Crystal record: Sr3Ca3As4N2 (P-62m)

This crystal was modelled from Ca3As2P (P-62m; itself a constructed crystal) by replacing 50% of the Ca by Sr in an ordered pattern, then replacing P by N.

r2SCAN: meta-GGA DFT (VASP), gave the structure
HSE06: hybrid DFT (VASP), at the r2SCAN geometry
PBEsol: plane-wave DFT (VASP), relaxed for itself

Computing times, on virtual CPUs of a shared Intel Xeon server
Method | k-points | One run
r2SCAN (VASP) | 4×4×4 | not given
r2SCAN (GPAW) | 4×4×4 | 6.8 min on 4 CPUs
PBEsol (VASP) | 4×4×4 | not given
SCAN (VASP) | 4×4×4 | not given
MS-B86bl (VASP) | 4×4×4 | not given
HSE06 (VASP) | 2×2×2 | not given
r2SCANh (VASP) | 2×2×2 | not given
One run is the wall time to compute the 12-atom cell from scratch, at fixed geometry with those k-points, plus any analysis of its bands, orbitals and charges, which differs between methods.

A machine-learned potential finds that this structure, once disturbed, distorts and gains at least 133 meV per atom.

The crystal is hexagonal (P-62m). Its primitive cell in POSCAR format:
Sr3Ca3As4N2
1.0
7.6127 0 0
-3.8064 6.5928 0
0 0 5.8996
N Ca Sr As
2 3 3 4
Direct
0 0 0.3415
0 0 0.6585
0.2913 0 0
0.7087 0.7087 0
0 0.2913 0
0.6899 0 0.5
0.3101 0.3101 0.5
0 0.6899 0.5
0.3333 0.6667 0.2096
0.3333 0.6667 0.7904
0.6667 0.3333 0.2096
0.6667 0.3333 0.7904

Ca has 4 As at 2.98 Å.

At 0 K, the machine-learned potential PET-OMAD-S+D3(BJ) finds no imaginary vibration in a supercell of 24 atoms.

Property | Method and value
Band gap (eV) | r2SCAN gives 0.36, HSE06 gives 0.80, PBEsol gives 0.15
Formation energy (eV/atom) | r2SCAN gives −0.916, PBEsol gives −0.775
Volume per atom (Å³) | r2SCAN gives 24.67, PBEsol gives 24.04
Harmonic-mean electron mass (m_e) | r2SCAN gives 0.509
Harmonic-mean hole mass (m_e) | r2SCAN gives 0.67

In r2SCAN the gap is indirect; the valence edge is mainly As p.